Relaxed point defects in ZnInAlO4 (Cmcm)

Each is one defect in a periodic cell, named by the atoms that it adds and removes. Nearby atoms may have rearranged, and its site needn't be the most stable one. Unless it was free, the lattice is the bulk crystal's, which may come from another functional.

Ru in place of one Zn atom (Al12In12O48RuZn11, charge -1, atomic moments summing to 3.1 μB), loosely relaxed in r2SCAN:
84
Lattice="8.6564 -4.3984 0 0 8.7968 6.3475 0 -8.7968 6.3475" pbc="T T T"
O 7.125 -4.291 1.586
O 4.42 -4.245 1.583
Al 5.799 -3.066 1.585
Zn 2.935 -1.441 1.586
O 1.537 0.107 1.584
O 8.645 -6.533 3.039
O 5.75 -2.116 3.046
O 2.891 2.278 3.047
In 2.903 -4.385 3.169
In 0.005 -0.036 3.185
In 5.773 0.01 3.172
O 5.751 -6.673 3.306
O 2.881 -2.271 3.308
O 8.648 -2.32 3.491
O 7.299 -8.911 4.727
Al 0.003 -5.673 4.654
O 1.361 -4.509 4.73
Zn 0 5.859 4.743
Zn 2.88 -7.35 4.751
Al 5.766 -5.71 4.754
O 4.417 -4.522 4.761
O 7.13 -4.538 4.761
Zn 5.78 -2.953 4.765
Zn -0.001 -2.935 4.772
Al 2.893 -1.311 4.757
O 1.528 -0.138 4.767
O 4.242 -0.122 4.759
O 7.296 -0.113 4.788
Zn 2.881 1.448 4.768
Al 5.765 3.086 4.763
O 1.36 4.284 4.787
O 4.417 4.275 4.756
Al 0 3.123 4.859
O 0.007 -6.722 6.019
O 5.782 -6.669 6.201
O 2.903 -2.273 6.204
O 5.752 2.123 6.211
O 2.886 6.527 6.21
In 5.774 -8.787 6.344
In 2.886 -4.394 6.344
In 8.654 -4.404 6.35
In 5.756 0.006 6.349
O 0.001 2.109 6.257
In 2.9 4.411 6.347
In 0.005 8.757 6.33
O 5.765 -10.912 6.472
O 2.903 -6.518 6.471
O 0.014 -2.122 6.494
O 5.782 -2.116 6.486
O 2.879 2.287 6.489
O 8.65 2.261 6.477
O 4.242 -8.646 7.932
O 7.26 -8.622 7.931
Al 2.868 -7.467 7.932
Ru 0.001 -6.112 7.928
Zn 5.768 -5.851 7.932
O 4.422 -4.268 7.932
O 7.128 -4.277 7.933
O 1.405 -4.223 7.934
Al 0.003 -3.11 7.933
Al 5.778 -3.087 7.932
Zn 2.874 -1.449 7.933
Zn 8.655 -1.416 7.929
O 1.529 0.124 7.933
O 4.234 0.136 7.933
O 7.29 0.14 7.931
Al 2.873 1.316 7.934
Al 8.654 1.312 7.932
Zn 5.742 2.958 7.932
O 1.362 4.539 7.933
O 0.009 -2.121 9.371
O 5.782 -2.117 9.379
O 2.879 2.287 9.378
In 2.887 -4.395 9.521
In 8.653 -4.403 9.517
In 5.757 0.006 9.517
O 0.003 2.111 9.602
O 5.775 -6.669 9.662
O 2.904 -2.273 9.66
O 7.129 -4.539 11.104
Zn 5.779 -2.953 11.101
Al 2.895 -1.312 11.108
O 1.53 -0.14 11.097
O 4.243 -0.123 11.107

Ru in place of one Zn atom (Al12In12O48RuZn11, charge +1, atomic moments summing to 1 μB), loosely relaxed in r2SCAN:
84
Lattice="8.6564 -4.3984 0 0 8.7968 6.3475 0 -8.7968 6.3475" pbc="T T T"
O 4.478 -4.243 1.584
O 7.421 -3.714 1.585
Al 5.805 -3.014 1.584
Zn 3.249 -1.561 1.585
O 1.287 0.683 1.584
O 8.645 -6.468 3.029
O 5.637 -2.096 3.055
O 2.991 2.288 3.089
In 2.88 -4.368 3.175
In 5.799 0.001 3.201
O 5.766 -6.671 3.3
O 2.837 -2.245 3.294
In 0.023 -0.002 3.258
O 8.645 -2.267 3.531
Al 0.004 -5.653 4.609
O 7.298 -8.893 4.697
Zn 2.89 -7.353 4.72
O 1.362 -4.489 4.707
O 4.415 -4.523 4.741
Zn 8.651 -7.318 4.753
Al 5.758 -5.722 4.764
O 7.122 -4.543 4.783
Zn 5.774 -2.956 4.77
Al 2.898 -1.319 4.774
O 1.538 -0.14 4.81
O 4.246 -0.13 4.775
O 7.298 -0.097 4.819
Zn 2.89 1.445 4.797
Zn 8.651 1.479 4.763
Al 5.758 3.074 4.752
O 1.362 4.308 4.809
O 4.415 4.274 4.776
Al 0.005 3.143 4.908
O 8.645 -11.064 5.985
O 5.823 -6.699 6.212
O 2.889 -2.309 6.211
O 5.766 2.125 6.215
O 2.838 6.552 6.223
In 5.8 -8.796 6.317
In 2.875 -4.418 6.331
O 0.039 2.086 6.28
In 2.88 4.428 6.342
O 2.992 -6.509 6.429
In 8.637 -4.456 6.377
In 5.763 -0.006 6.356
O 5.639 -10.893 6.461
O 0.015 -2.214 6.525
O 5.787 -2.12 6.489
O 2.935 2.304 6.52
O 8.647 2.33 6.487
O 7.336 -8.912 7.933
O 4.206 -8.648 7.932
Al 2.918 -7.384 7.932
Ru 0.017 -6.328 7.932
Zn 5.76 -5.853 7.932
O 1.314 -4.517 7.933
O 4.402 -4.275 7.932
O 7.111 -4.301 7.932
Al 0 -3.263 7.932
Al 5.769 -3.095 7.932
Zn 2.892 -1.469 7.932
Zn 8.64 -1.406 7.933
O 1.516 0.074 7.933
O 4.224 0.149 7.931
O 7.303 0.159 7.932
Al 2.811 1.29 7.933
Al 8.653 1.357 7.931
Zn 5.298 2.756 7.931
O 1.364 4.569 7.932
O 0.013 -2.214 9.339
O 2.933 2.304 9.345
O 5.785 -2.119 9.375
In 8.636 -4.455 9.489
In 2.876 -4.418 9.533
In 5.763 -0.005 9.507
O 0.038 2.086 9.586
O 5.823 -6.699 9.651
O 2.89 -2.308 9.653
O 7.121 -4.543 11.082
Zn 5.774 -2.956 11.094
Al 2.899 -1.319 11.091
O 1.539 -0.141 11.054
O 4.247 -0.13 11.09
In 0.023 -0.001 12.605

Ru in place of one Zn atom (Al12In12O48RuZn11, charge +3, atomic moments summing to 1 μB), loosely relaxed in r2SCAN:
84
Lattice="8.6564 -4.3984 0 0 8.7968 6.3475 0 -8.7968 6.3475" pbc="T T T"
O 4.487 -4.251 1.584
O 7.453 -3.646 1.585
Al 5.784 -3.02 1.583
Zn 3.247 -1.583 1.587
O 1.257 0.759 1.585
O 0.002 -2.115 3.018
O 5.681 -2.092 3.055
O 2.955 2.289 3.095
In 2.881 -4.383 3.166
In 0.02 -0.072 3.239
In 5.755 0.002 3.225
O 5.789 -6.689 3.297
O 2.854 -2.257 3.297
O 0.002 2.27 3.393
Al 0.008 -5.618 4.596
O 7.29 -8.904 4.718
Zn 2.931 -7.353 4.705
Al 5.778 -5.727 4.749
O 1.374 -4.495 4.726
O 4.428 -4.535 4.731
O 7.142 -4.527 4.742
Zn 8.651 -7.326 4.755
Zn 5.733 -2.956 4.774
Al 2.877 -1.321 4.773
O 1.517 -0.123 4.768
O 4.232 -0.14 4.786
O 7.289 -0.106 4.798
Zn 2.932 1.446 4.812
Zn 8.651 1.472 4.757
Al 5.779 3.069 4.769
O 1.371 4.302 4.788
O 4.429 4.26 4.788
Al 0.006 3.179 4.918
O 0.012 -6.524 6.123
O 5.82 -6.7 6.215
O 2.844 -2.312 6.215
O 0.031 2.073 6.231
O 5.786 2.109 6.221
O 2.852 6.54 6.225
In 5.756 -8.799 6.292
In 2.923 -4.414 6.311
In 2.88 4.415 6.349
O 2.96 -6.509 6.423
In 8.637 -4.462 6.374
In 5.759 -0.018 6.366
O 5.685 -10.891 6.459
O 8.652 -6.622 6.521
O 5.77 -2.129 6.485
O 2.939 2.299 6.524
O 0.004 6.681 6.495
O 7.393 -8.984 7.934
O 4.205 -8.653 7.933
Al 2.941 -7.376 7.933
Ru 0.013 -6.254 7.931
Zn 5.779 -5.843 7.934
O 1.257 -4.592 7.932
O 4.392 -4.281 7.932
O 7.115 -4.297 7.931
Al 0.001 -3.246 7.932
Al 5.767 -3.097 7.931
Zn 2.902 -1.464 7.936
Zn 8.645 -1.464 7.932
O 1.504 0.074 7.932
O 4.221 0.142 7.932
O 7.309 0.101 7.931
Al 2.81 1.281 7.933
Al 8.651 1.297 7.93
Zn 5.28 2.73 7.933
O 1.364 4.52 7.932
O 8.65 -6.619 9.34
O 2.944 2.299 9.341
O 5.771 -2.13 9.377
In 8.637 -4.462 9.49
In 5.759 -0.021 9.498
In 2.925 -4.414 9.555
O 0.038 2.072 9.631
O 5.819 -6.7 9.651
O 2.849 -2.315 9.654
O 7.143 -4.527 11.123
Zn 5.733 -2.957 11.087
Al 2.879 -1.324 11.095
O 1.518 -0.124 11.097
O 4.233 -0.141 11.08
In 0.022 -0.072 12.625

Ru in place of one Zn atom (Al12In12O48RuZn11, charge +4), loosely relaxed in HSE06:
84
Lattice="8.6564 -4.3984 0 0 8.7968 6.3475 0 -8.7968 6.3475" pbc="T T T"
O 4.497 -4.238 1.586
O 7.457 -3.61 1.585
Al 5.785 -2.999 1.585
Zn 3.223 -1.576 1.59
O 1.243 0.79 1.585
O 0.01 -2.143 3.012
O 5.712 -2.051 3.048
O 2.928 2.324 3.09
In 2.888 -4.383 3.161
In 0.017 -0.11 3.192
In 5.682 0.021 3.245
O 5.794 -6.704 3.3
O 2.872 -2.27 3.306
O 0.002 2.358 3.288
Al 0.007 -5.595 4.581
O 7.281 -8.914 4.75
Zn 2.916 -7.346 4.713
Al 5.8 -5.731 4.74
O 4.453 -4.534 4.714
O 7.167 -4.525 4.713
O 1.495 -0.123 4.735
O 1.382 -4.508 4.751
Zn 5.748 -2.951 4.759
Zn -0.001 -2.932 4.765
Al 2.858 -1.325 4.776
O 4.209 -0.138 4.806
O 7.281 -0.118 4.77
Zn 2.915 1.452 4.809
Zn 8.654 1.465 4.752
Al 5.801 3.066 4.783
O 1.381 4.288 4.77
O 4.453 4.262 4.807
Al 0.006 3.201 4.939
O 5.814 -6.699 6.214
O 0.005 -6.436 6.233
O 2.826 -2.318 6.22
O 0.026 2.067 6.207
O 5.796 2.092 6.223
O 2.872 6.529 6.221
In 5.682 -8.777 6.275
In 2.998 -4.397 6.29
In 0.018 8.684 6.328
O 2.928 -6.472 6.431
In 8.644 -4.448 6.36
In 5.757 -0.023 6.378
In 2.887 4.415 6.359
O 5.716 -10.848 6.469
O 8.644 -6.584 6.514
O 5.767 -2.126 6.48
O 2.932 2.31 6.523
O 0.012 6.651 6.505
O 7.454 -8.979 7.934
O 4.186 -8.635 7.934
Al 2.923 -7.353 7.934
Ru 0.002 -6.098 7.934
Zn 5.804 -5.825 7.935
O 1.204 -4.586 7.934
O 4.405 -4.269 7.934
O 7.134 -4.275 7.934
Al 0.005 -3.158 7.933
Al 5.78 -3.078 7.933
Zn 8.654 -1.487 7.934
Zn 2.906 -1.445 7.937
O 1.496 0.099 7.935
O 4.223 0.148 7.935
O 7.312 0.075 7.934
Al 2.819 1.294 7.934
Al 8.653 1.264 7.933
Zn 5.304 2.746 7.934
O 1.372 4.499 7.934
O 2.929 2.309 9.346
O 8.644 -6.583 9.352
O 5.764 -2.125 9.387
In 8.643 -4.448 9.509
In 5.757 -0.023 9.491
In 2.998 -4.397 9.578
O 5.816 -6.7 9.655
O 2.827 -2.319 9.653
O 0.024 2.067 9.661
Zn 5.749 -2.952 11.106
Al 2.859 -1.326 11.097
O 1.495 -0.123 11.134
O 4.21 -0.138 11.064
O 7.167 -4.526 11.155

Ru in place of one Zn atom (Al12In12O48RuZn11, charge +3, atomic moments summing to 1 μB), loosely relaxed in HSE06:
84
Lattice="8.6564 -4.3984 0 0 8.7968 6.3475 0 -8.7968 6.3475" pbc="T T T"
O 4.492 -4.243 1.584
O 7.465 -3.618 1.584
Al 5.787 -3.009 1.583
Zn 3.243 -1.577 1.588
O 1.244 0.785 1.584
O 0.005 -2.117 3.013
O 5.695 -2.082 3.053
O 2.944 2.299 3.09
In 2.882 -4.386 3.164
In 0.019 -0.077 3.226
In 5.748 0 3.224
O 5.785 -6.698 3.301
O 2.864 -2.269 3.299
O 0 2.309 3.36
Al 0.004 -5.612 4.591
O 7.285 -8.908 4.721
Zn 2.93 -7.356 4.708
Al 5.782 -5.735 4.75
O 1.377 -4.504 4.727
O 4.431 -4.542 4.731
O 7.151 -4.534 4.734
Zn 8.653 -7.331 4.761
Zn 5.733 -2.961 4.771
Al 2.875 -1.33 4.772
O 1.51 -0.131 4.756
O 4.229 -0.147 4.785
O 7.284 -0.112 4.794
Zn 2.931 1.441 4.808
Zn 8.654 1.464 4.752
Al 5.783 3.062 4.77
O 1.376 4.292 4.789
O 4.432 4.254 4.786
Al 0.004 3.183 4.925
O 5.815 -6.708 6.214
O 0.003 -6.486 6.156
O 2.844 -2.321 6.214
O 0.026 2.063 6.222
O 5.784 2.099 6.219
O 2.863 6.529 6.222
In 5.749 -8.797 6.292
In 2.933 -4.415 6.309
O 2.946 -6.498 6.426
In 8.64 -4.466 6.37
In 5.759 -0.022 6.365
In 2.882 4.411 6.352
O 5.698 -10.879 6.461
O 8.652 -6.615 6.528
O 5.767 -2.127 6.485
O 2.935 2.302 6.523
O 0.007 6.679 6.5
O 7.406 -9.002 7.933
O 4.201 -8.645 7.933
Al 2.937 -7.367 7.932
Ru 0.015 -6.228 7.931
Zn 5.786 -5.838 7.934
O 1.245 -4.612 7.933
O 4.393 -4.277 7.932
O 7.122 -4.288 7.932
Al 0.001 -3.247 7.931
Al 5.767 -3.091 7.931
Zn 2.899 -1.461 7.934
Zn 8.642 -1.469 7.932
O 1.498 0.085 7.932
O 4.224 0.144 7.932
O 7.305 0.101 7.931
Al 2.814 1.285 7.931
Al 8.652 1.29 7.93
Zn 5.289 2.738 7.934
O 1.369 4.517 7.931
O 8.652 -6.614 9.334
O 2.936 2.302 9.339
O 5.767 -2.126 9.376
In 8.639 -4.465 9.494
In 5.759 -0.022 9.499
In 2.934 -4.416 9.556
O 0.028 2.063 9.643
O 5.817 -6.707 9.653
O 2.847 -2.322 9.655
O 7.152 -4.534 11.131
Zn 5.733 -2.961 11.09
Al 2.876 -1.331 11.097
O 1.511 -0.131 11.108
O 4.23 -0.146 11.08
In 0.02 -0.077 12.638

Ru in place of one Zn atom (Al12In12O48RuZn11, charge +2, atomic moments summing to 1.9 μB), loosely relaxed in HSE06:
84
Lattice="8.6564 -4.3984 0 0 8.7968 6.3475 0 -8.7968 6.3475" pbc="T T T"
O 4.481 -4.238 1.585
O 7.442 -3.643 1.585
Al 5.789 -3.006 1.584
Zn 3.24 -1.563 1.586
O 1.263 0.757 1.584
O 8.655 -6.479 3.018
O 5.663 -2.081 3.052
O 2.974 2.301 3.086
In 2.875 -4.376 3.169
In 0.018 -0.025 3.244
In 5.772 0.001 3.213
O 5.776 -6.686 3.303
O 2.854 -2.258 3.299
O 0 2.2 3.435
Al 0.007 -5.646 4.621
O 7.293 -8.907 4.716
Zn 2.915 -7.352 4.714
O 1.37 -4.501 4.722
O 4.422 -4.535 4.737
Zn 8.652 -7.328 4.754
Al 5.771 -5.73 4.757
O 7.136 -4.537 4.759
Zn 5.748 -2.958 4.769
Al 2.885 -1.324 4.773
O 1.524 -0.133 4.782
O 4.238 -0.139 4.78
O 7.293 -0.11 4.8
Zn 2.915 1.445 4.802
Zn 8.652 1.468 4.761
Al 5.772 3.067 4.761
O 1.37 4.295 4.795
O 4.422 4.262 4.78
Al 0.007 3.15 4.896
O 0 -6.596 6.082
O 5.821 -6.707 6.215
O 2.861 -2.316 6.213
O 0.032 2.075 6.244
O 5.778 2.111 6.215
O 2.855 6.539 6.22
In 5.772 -8.797 6.303
In 2.905 -4.414 6.32
In 2.876 4.421 6.347
O 2.975 -6.496 6.43
In 8.638 -4.458 6.373
In 5.766 -0.012 6.359
O 5.665 -10.879 6.463
O 0.004 -2.212 6.528
O 5.774 -2.118 6.487
O 2.938 2.309 6.524
O 0.001 6.717 6.496
O 7.387 -8.976 7.933
O 4.206 -8.641 7.932
Al 2.93 -7.369 7.932
Ru 0.01 -6.253 7.932
Zn 5.772 -5.837 7.932
O 1.265 -4.581 7.933
O 4.394 -4.269 7.932
O 7.117 -4.288 7.931
Al 0.002 -3.25 7.932
Al 5.766 -3.088 7.931
Zn 2.898 -1.459 7.933
Zn 8.64 -1.438 7.932
O 1.506 0.086 7.931
O 7.306 0.134 7.931
O 4.228 0.151 7.932
Al 2.815 1.291 7.932
Al 8.652 1.331 7.931
Zn 5.29 2.751 7.932
O 1.365 4.548 7.932
O 0.003 -2.211 9.336
O 2.936 2.308 9.34
O 5.772 -2.118 9.374
In 8.638 -4.458 9.49
In 2.905 -4.414 9.545
In 5.766 -0.011 9.505
O 0.031 2.075 9.621
O 5.822 -6.706 9.651
O 2.862 -2.316 9.653
O 7.137 -4.537 11.105
Zn 5.748 -2.958 11.092
Al 2.885 -1.325 11.093
O 1.523 -0.134 11.082
O 4.238 -0.139 11.085
In 0.018 -0.024 12.62

Ru in place of one Zn atom (Al12In12O48RuZn11, charge +1, atomic moments summing to 1 μB), loosely relaxed in HSE06:
84
Lattice="8.6564 -4.3984 0 0 8.7968 6.3475 0 -8.7968 6.3475" pbc="T T T"
O 4.479 -4.235 1.584
O 7.429 -3.699 1.584
Al 5.806 -3.008 1.584
Zn 3.245 -1.553 1.586
O 1.279 0.699 1.584
O 8.65 -6.461 3.027
O 5.647 -2.089 3.052
O 2.981 2.296 3.083
In 2.879 -4.371 3.173
In 5.802 -0.001 3.196
O 5.766 -6.677 3.306
O 2.849 -2.254 3.297
In 0.021 0.004 3.262
O 8.645 -2.261 3.519
Al 0.004 -5.659 4.614
O 7.296 -8.899 4.701
Zn 2.895 -7.355 4.72
O 1.365 -4.497 4.709
O 4.41 -4.53 4.745
Zn 8.653 -7.323 4.756
Al 5.757 -5.727 4.766
O 7.122 -4.548 4.784
Zn 5.768 -2.96 4.77
Al 2.9 -1.324 4.774
O 1.539 -0.144 4.809
O 4.25 -0.135 4.772
O 7.295 -0.103 4.815
Zn 2.896 1.442 4.796
Zn 8.653 1.473 4.76
Al 5.757 3.07 4.752
O 1.365 4.299 4.808
O 4.411 4.267 4.772
Al 0.004 3.138 4.903
O 8.645 -11.058 5.999
O 5.813 -6.705 6.214
O 2.885 -2.313 6.21
O 5.767 2.12 6.212
O 2.851 6.543 6.221
In 5.803 -8.799 6.321
In 2.872 -4.416 6.335
O 0.033 2.081 6.273
In 2.879 4.425 6.344
O 2.981 -6.501 6.432
In 8.638 -4.457 6.377
In 5.764 -0.004 6.356
O 5.65 -10.887 6.462
O 0.011 -2.211 6.532
O 5.782 -2.114 6.49
O 2.932 2.309 6.521
O 8.652 2.336 6.49
O 7.339 -8.925 7.933
O 4.206 -8.639 7.932
Al 2.915 -7.38 7.932
Ru 0.015 -6.333 7.932
Zn 5.76 -5.842 7.933
O 1.307 -4.536 7.932
O 4.399 -4.268 7.932
O 7.115 -4.293 7.932
Al 0 -3.272 7.933
Al 5.767 -3.09 7.931
Zn 2.889 -1.465 7.933
Zn 8.638 -1.408 7.933
O 1.514 0.083 7.932
O 4.229 0.154 7.932
O 7.303 0.162 7.932
Al 2.816 1.294 7.932
Al 8.655 1.36 7.932
Zn 5.32 2.771 7.933
O 1.366 4.57 7.932
O 0.009 -2.211 9.333
O 2.931 2.309 9.342
O 5.781 -2.113 9.371
In 8.638 -4.456 9.487
In 2.873 -4.416 9.529
In 5.764 -0.004 9.508
O 0.033 2.081 9.592
O 5.814 -6.704 9.652
O 2.885 -2.313 9.655
O 7.123 -4.548 11.08
Zn 5.768 -2.96 11.091
Al 2.901 -1.325 11.092
O 1.539 -0.145 11.055
O 4.25 -0.136 11.092
In 0.021 0.004 12.602

Ru in place of one Zn atom (Al12In12O48RuZn11, atomic moments summing to 3.8 μB), loosely relaxed in HSE06:
84
Lattice="8.6564 -4.3984 0 0 8.7968 6.3475 0 -8.7968 6.3475" pbc="T T T"
O 4.422 -4.253 1.584
O 7.143 -4.249 1.584
Al 5.783 -3.061 1.584
Zn 2.901 -1.434 1.585
O 1.508 0.149 1.584
O 8.654 -6.531 3.035
O 5.765 -2.102 3.037
O 2.881 2.295 3.036
In 2.895 -4.389 3.169
In 0.002 -0.046 3.187
In 5.761 0.011 3.17
O 5.767 -6.678 3.308
O 2.885 -2.278 3.307
O 8.652 -2.346 3.459
O 7.298 -8.926 4.746
Al 0.002 -5.7 4.681
O 1.361 -4.527 4.747
Zn 0.001 5.846 4.743
Zn 2.872 -7.347 4.755
Al 5.763 -5.716 4.757
O 4.414 -4.522 4.754
O 7.128 -4.543 4.762
Zn 0.001 -2.95 4.771
Zn 5.786 -2.95 4.76
Al 2.895 -1.318 4.757
O 1.531 -0.144 4.764
O 4.244 -0.123 4.759
O 7.298 -0.129 4.771
Zn 2.873 1.449 4.76
Al 0.001 3.095 4.836
Al 5.763 3.081 4.762
O 1.36 4.268 4.77
O 4.414 4.274 4.763
O 8.655 -11.142 6.058
O 5.763 -6.682 6.199
O 2.905 -2.283 6.2
O 5.767 2.118 6.211
O 2.885 6.52 6.21
In 5.762 -8.786 6.347
In 2.897 -4.388 6.347
In 0.001 -0.004 6.348
In 5.764 0.004 6.348
O 0.005 2.105 6.252
In 2.894 4.408 6.348
In 0.001 8.751 6.329
O 5.769 -10.899 6.479
O 2.883 -6.502 6.479
O 0.006 -2.113 6.487
O 5.783 -2.11 6.486
O 2.886 2.292 6.486
O 8.655 2.265 6.479
Ru 8.655 -10.421 7.932
O 4.228 -8.655 7.932
O 7.254 -8.606 7.932
Al 2.873 -7.462 7.931
Zn 5.775 -5.854 7.933
O 4.426 -4.27 7.932
O 7.131 -4.277 7.932
O 1.402 -4.21 7.932
Al 0.001 -3.089 7.931
Al 5.781 -3.081 7.932
Zn 2.881 -1.456 7.933
O 1.533 0.122 7.932
O 4.24 0.135 7.931
O 7.296 0.138 7.931
Al 2.878 1.319 7.932
Zn 0.002 2.971 7.933
Zn 5.757 2.961 7.933
O 1.365 4.538 7.932
Al 0.002 5.712 7.931
O 0.004 -2.113 9.375
O 5.782 -2.109 9.378
O 2.885 2.292 9.377
In 2.897 -4.388 9.516
In 0.001 -0.004 9.517
In 5.764 0.004 9.516
O 0.005 2.105 9.615
O 5.762 -6.681 9.667
O 2.905 -2.284 9.665
O 7.128 -4.543 11.103
Zn 5.784 -2.951 11.102
Al 2.895 -1.318 11.107
O 1.531 -0.144 11.101
O 4.244 -0.123 11.106

Ru in place of one Zn atom (Al12In12O48RuZn11, charge -2), loosely relaxed in HSE06:
84
Lattice="8.6564 -4.3984 0 0 8.7968 6.3475 0 -8.7968 6.3475" pbc="T T T"
O 7.159 -4.346 1.608
O 4.46 -4.201 1.579
Zn 2.963 -1.436 1.587
O 1.573 0.076 1.59
Al 5.906 -3.069 1.658
O 0.016 -2.082 3.038
O 2.892 2.253 3.049
O 5.714 -2.118 3.096
In 2.928 -4.382 3.162
In 0.035 0.037 3.18
In 5.69 0.006 3.224
O 5.719 -6.65 3.302
O 2.891 -2.265 3.318
O 8.644 -2.353 3.388
O 7.321 -8.845 4.44
Al 8.651 -10.061 4.739
Al 5.748 -5.692 4.75
O 1.407 -4.507 4.685
Al 8.636 -1.336 4.742
Zn 8.623 1.432 4.714
Zn 2.788 -7.368 4.791
Zn 8.649 -7.356 4.783
O 4.401 -4.507 4.772
O 7.113 -4.532 4.777
Zn 5.789 -2.955 4.81
Al 2.874 -1.333 4.781
O 1.534 -0.147 4.81
O 4.219 -0.133 4.808
O 7.283 -0.133 4.8
Zn 2.82 1.445 4.78
Al 5.732 3.107 4.787
O 1.35 4.263 4.769
O 4.401 4.31 4.777
O 0.269 -6.932 5.902
O 5.787 -6.628 6.202
O 2.886 -2.304 6.221
O 8.65 -2.272 6.227
O 5.745 2.123 6.222
O 3.011 6.516 6.204
In 5.937 -8.711 6.3
In 2.814 -4.426 6.345
In 5.773 0.005 6.35
In 2.892 4.419 6.343
In 8.621 -4.377 6.359
In 0.04 8.715 6.367
O 6.11 -10.93 6.537
O 2.962 -6.514 6.496
O 0.021 -2.072 6.5
O 5.76 -2.112 6.535
O 2.887 2.306 6.504
O 0.041 6.639 6.466
Ru 8.083 -9.969 7.205
O 4.27 -8.656 7.9
Al 2.873 -7.486 7.929
Al 8.65 -7.466 7.945
O 1.282 -4.313 7.896
O 4.372 -4.287 7.939
Zn 2.829 -1.45 7.936
Zn 8.628 -1.403 7.916
O 1.523 0.15 7.93
O 4.219 0.131 7.919
O 7.293 0.174 7.884
Al 2.871 1.33 7.945
Zn 5.768 2.971 7.935
O 1.381 4.556 7.928
Zn 5.771 -5.884 7.968
O 7.102 -4.273 7.961
Al 5.728 -3.109 7.965
Al 0.012 5.731 7.953
O 7.163 -8.352 8.222
O 0.083 -2.056 9.38
O 5.742 -2.13 9.399
O 2.888 2.282 9.396
In 2.816 -4.443 9.493
In 0.007 0.045 9.548
In 5.722 0.015 9.475
O 2.914 -2.324 9.642
O 8.648 -2.251 9.604
O 5.684 -6.652 9.716
O 7.127 -4.568 11.112
Zn 5.851 -2.948 11.131
Al 2.957 -1.343 11.083
O 1.584 -0.211 11.061
O 4.293 -0.142 11.128

Ru in place of one Zn atom (Al12In12O48RuZn11, charge -1, atomic moments summing to 3.1 μB), relaxed in HSE06:
84
Lattice="8.6564 -4.3984 0 0 8.7968 6.3475 0 -8.7968 6.3475" pbc="T T T"
O 7.141 -4.257 1.585
O 4.421 -4.248 1.583
Al 5.787 -3.062 1.585
Zn 2.906 -1.429 1.586
O 1.511 0.142 1.584
O 8.651 -6.532 3.034
O 5.761 -2.105 3.038
O 2.879 2.29 3.038
In 2.898 -4.39 3.168
In 0.002 -0.041 3.187
In 5.766 0.011 3.174
O 5.764 -6.676 3.308
O 2.882 -2.276 3.309
O 8.652 -2.339 3.473
O 7.296 -8.925 4.741
Al 0.002 -5.692 4.671
O 1.364 -4.526 4.742
Zn 0 5.841 4.745
Zn 2.874 -7.352 4.754
Al 5.765 -5.713 4.755
O 4.416 -4.522 4.754
O 7.131 -4.542 4.764
Zn 0.001 -2.955 4.77
Zn 5.784 -2.953 4.761
Al 2.894 -1.314 4.757
O 1.529 -0.144 4.764
O 4.243 -0.124 4.759
O 7.295 -0.128 4.775
Zn 2.876 1.446 4.763
Al 0.001 3.104 4.845
Al 5.765 3.084 4.763
O 1.362 4.27 4.776
O 4.415 4.274 4.762
O 0.002 -6.74 6.041
O 5.766 -6.676 6.198
O 2.907 -2.28 6.199
O 5.764 2.12 6.21
O 2.885 6.522 6.21
In 5.765 -8.785 6.342
In 2.895 -4.391 6.343
In 0.001 -0.006 6.349
In 5.759 0.005 6.349
O 0.003 2.105 6.254
In 2.896 4.407 6.348
In 0.001 8.754 6.329
O 5.771 -10.902 6.479
O 2.887 -6.506 6.477
O 0.009 -2.117 6.487
O 5.784 -2.113 6.488
O 2.883 2.289 6.489
O 8.653 2.263 6.481
O 4.231 -8.648 7.933
O 7.253 -8.603 7.93
Al 2.869 -7.463 7.931
Ru 0 -6.044 7.93
Zn 5.775 -5.849 7.933
O 4.425 -4.267 7.931
O 7.134 -4.275 7.932
O 1.408 -4.205 7.934
Al 0.002 -3.094 7.931
Al 5.782 -3.085 7.932
Zn 2.875 -1.453 7.933
O 1.531 0.123 7.931
O 4.24 0.133 7.933
O 7.291 0.139 7.932
Al 2.879 1.316 7.932
Zn 0.001 2.98 7.932
Zn 5.761 2.967 7.933
O 1.365 4.539 7.933
Al 0 5.707 7.932
O 0.005 -2.117 9.375
O 5.783 -2.113 9.376
O 2.883 2.289 9.375
In 2.895 -4.391 9.521
In 0.001 -0.006 9.515
In 5.76 0.005 9.516
O 0.005 2.106 9.609
O 5.762 -6.676 9.667
O 2.907 -2.28 9.666
O 7.13 -4.543 11.101
Zn 5.783 -2.954 11.103
Al 2.894 -1.315 11.108
O 1.528 -0.145 11.099
O 4.243 -0.124 11.107
